Relaxed structures from a DFT study of gaseous TiCl3(NEtMe); name: trichloro(ethylmethylamido)titanium

They can include metastable forms and fragments. An ion may have rearranged or come apart. Learned potentials proposed many of the starting structures.

The neutral form of TiCl3(NEtMe) (3 C, 3 Cl, 8 H, 1 N and 1 Ti atoms, singlet), relaxed in ωB97X-D3(BJ):
16
pbc="F F F"
Ti 1.037 0.108 -1.739
Cl 0.15 -1.3 -3.185
Cl 1.403 2.062 -2.644
Cl 2.878 -0.738 -0.869
C 0.105 -0.894 1.747
C -0.398 -0.915 0.308
N -0.163 0.345 -0.405
C -0.934 1.496 0.026
H -0.045 -1.879 2.213
H -0.432 -0.15 2.354
H 1.18 -0.658 1.771
H -1.477 -1.15 0.256
H 0.11 -1.727 -0.243
H -2.013 1.264 -0.006
H -0.668 1.788 1.055
H -0.736 2.347 -0.638

The cation of TiCl3(NEtMe) (3 C, 3 Cl, 8 H, 1 N and 1 Ti atoms, charge +1, doublet), relaxed in ωB97X-D3(BJ):
16
pbc="F F F"
Ti 1.147 0.48 -1.651
Cl -0.453 0.346 -3.048
Cl 2.182 2.339 -1.704
Cl 2.441 -1.211 -1.668
C -0.728 -1.748 0.464
C 0.173 -0.643 1.046
N 0.187 0.486 0.14
C -0.625 1.626 0.477
H -0.739 -2.592 1.169
H -0.347 -2.113 -0.501
H -1.759 -1.389 0.331
H 1.205 -1.018 1.14
H -0.189 -0.317 2.033
H -1.633 1.286 0.776
H -0.171 2.131 1.352
H -0.692 2.338 -0.356

The anion of TiCl3(NEtMe) (3 C, 3 Cl, 8 H, 1 N and 1 Ti atoms, charge -1, doublet), relaxed in ωB97X-D3(BJ):
16
pbc="F F F"
Ti -0.128 2.03 0.57
Cl 1.695 3.426 0.231
Cl -0.816 2.109 2.789
Cl -1.785 2.525 -0.984
C -1.024 -1.376 -1.074
C -0.717 -0.76 0.294
N 0.353 0.219 0.271
C 1.681 -0.329 0.143
H -0.149 -1.907 -1.484
H -1.307 -0.581 -1.78
H -1.855 -2.1 -1.006
H -0.484 -1.561 1.03
H -1.632 -0.266 0.669
H 1.909 -1.047 0.96
H 1.835 -0.864 -0.816
H 2.422 0.483 0.187
